Relaxed crystal structures

Ca3Ge2P4 (P21/c), relaxed in r2SCAN:
{"group": "P2_1/c", "cell": {"a": 7.128, "b": 17.473, "c": 7.055, "beta": 111.73}, "sites": [["Ca", "4e", 0.2157, 0.1831, 0.0118], ["Ca", "4e", 0.2571, 0.0607, 0.5115], ["Ca", "4e", 0.2622, 0.5597, 0.5043], ["Ge", "4e", 0.2092, 0.6259, 0.0303], ["Ge", "4e", 0.3187, 0.742, 0.9158], ["P", "4e", 0.0048, 0.5592, 0.7501], ["P", "4e", 0.0367, 0.6852, 0.2239], ["P", "4e", 0.4904, 0.1974, 0.7731], ["P", "4e", 0.4998, 0.5661, 0.2448]]}

OsP2 (Pnnm), relaxed in r2SCAN:
{"group": "Pnnm", "cell": {"a": 5.102, "b": 5.909, "c": 2.943}, "sites": [["Os", "2a", 0, 0, 0], ["P", "4g", 0.1633, 0.3729, 0]]}

Os3As2P4 (Pnnm), relaxed in r2SCAN:
{"group": "Pnnm", "cell": {"a": 5.209, "b": 18.035, "c": 2.975}, "sites": [["Os", "2a", 0, 0, 0], ["Os", "4g", 0.0202, 0.3319, 0], ["As", "4g", 0.1687, 0.1248, 0], ["P", "4g", 0.8383, 0.212, 0], ["P", "4g", 0.1687, 0.4577, 0]]}

Fe3As2P4 (Pnnm), relaxed in r2SCAN:
{"group": "Pnnm", "cell": {"a": 5.035, "b": 17.249, "c": 2.773}, "sites": [["Fe", "2a", 0, 0, 0], ["Fe", "4g", 0.0192, 0.3316, 0], ["As", "4g", 0.177, 0.1233, 0], ["P", "4g", 0.8302, 0.213, 0], ["P", "4g", 0.1757, 0.4566, 0]]}

Pt3As2P4 (Pbca), relaxed in r2SCAN:
{"group": "Pbca", "cell": {"a": 17.47, "b": 5.821, "c": 5.82}, "sites": [["Pt", "4a", 0, 0, 0], ["Pt", "8c", 0.3318, 0.0098, 0.988], ["As", "8c", 0.13, 0.3875, 0.3802], ["P", "8c", 0.4638, 0.3886, 0.3888], ["P", "8c", 0.794, 0.3872, 0.3944]]}

Ir3As2P4 (P21/c), relaxed in r2SCAN:
{"group": "P2_1/c", "cell": {"a": 5.877, "b": 17.718, "c": 5.976, "beta": 111.88}, "sites": [["Ir", "4e", 0.2735, 0.0003, 0.2918], ["Ir", "4e", 0.2818, 0.332, 0.2802], ["Ir", "4e", 0.2615, 0.6686, 0.302], ["As", "4e", 0.3382, 0.1262, 0.1832], ["P", "4e", 0.3373, 0.4586, 0.1849], ["P", "4e", 0.3325, 0.7895, 0.1904], ["P", "4e", 0.1589, 0.2089, 0.3681], ["P", "4e", 0.1562, 0.5388, 0.3711], ["As", "4e", 0.1543, 0.8732, 0.3745]]}

Os3As2P4 (Pnnm), relaxed in r2SCAN:
{"group": "Pnnm", "cell": {"a": 15.644, "b": 6.007, "c": 2.974}, "sites": [["Os", "2a", 0, 0, 0], ["Os", "4g", 0.34, 0.0023, 0], ["As", "4g", 0.28, 0.6252, 0], ["P", "4g", 0.0534, 0.3735, 0], ["P", "4g", 0.3929, 0.3639, 0]]}

Ru3As2P4 (Pnnm), relaxed in r2SCAN:
{"group": "Pnnm", "cell": {"a": 15.686, "b": 6.001, "c": 2.93}, "sites": [["Ru", "2a", 0, 0, 0], ["Ru", "4g", 0.3399, 0.0022, 0], ["As", "4g", 0.28, 0.6252, 0], ["P", "4g", 0.0532, 0.3744, 0], ["P", "4g", 0.3927, 0.3646, 0]]}

Os3As2P4 (Pmn21), relaxed in r2SCAN:
{"group": "Pmn2_1", "cell": {"a": 2.974, "b": 15.645, "c": 6.006}, "sites": [["Os", "2a", 0, 0.0789, 0], ["Os", "2a", 0, 0.7407, -0.0002], ["Os", "2a", 0, 0.4189, 0.0021], ["As", "2a", 0, 0.1393, 0.3774], ["As", "2a", 0, 0.801, 0.377], ["P", "2a", 0, 0.0258, 0.6373], ["P", "2a", 0, 0.6881, 0.6382], ["P", "2a", 0, 0.472, 0.3746], ["P", "2a", 0, 0.3659, 0.629]]}

Os3As2P4 (P2/m), relaxed in r2SCAN:
{"group": "P2/m", "cell": {"a": 15.642, "b": 2.975, "c": 6.006, "beta": 90}, "sites": [["Os", "1a", 0, 0, 0], ["Os", "2n", 0.1783, 0.5, 0.4979], ["Os", "2m", 0.3382, 0, 0], ["Os", "1h", 0.5, 0.5, 0.5], ["As", "2m", 0.0601, 0, 0.3679], ["As", "2n", 0.1175, 0.5, 0.8752], ["P", "2n", 0.2311, 0.5, 0.1356], ["P", "2m", 0.285, 0, 0.6269], ["P", "2m", 0.3911, 0, 0.3724], ["P", "2n", 0.4472, 0.5, 0.8722]]}
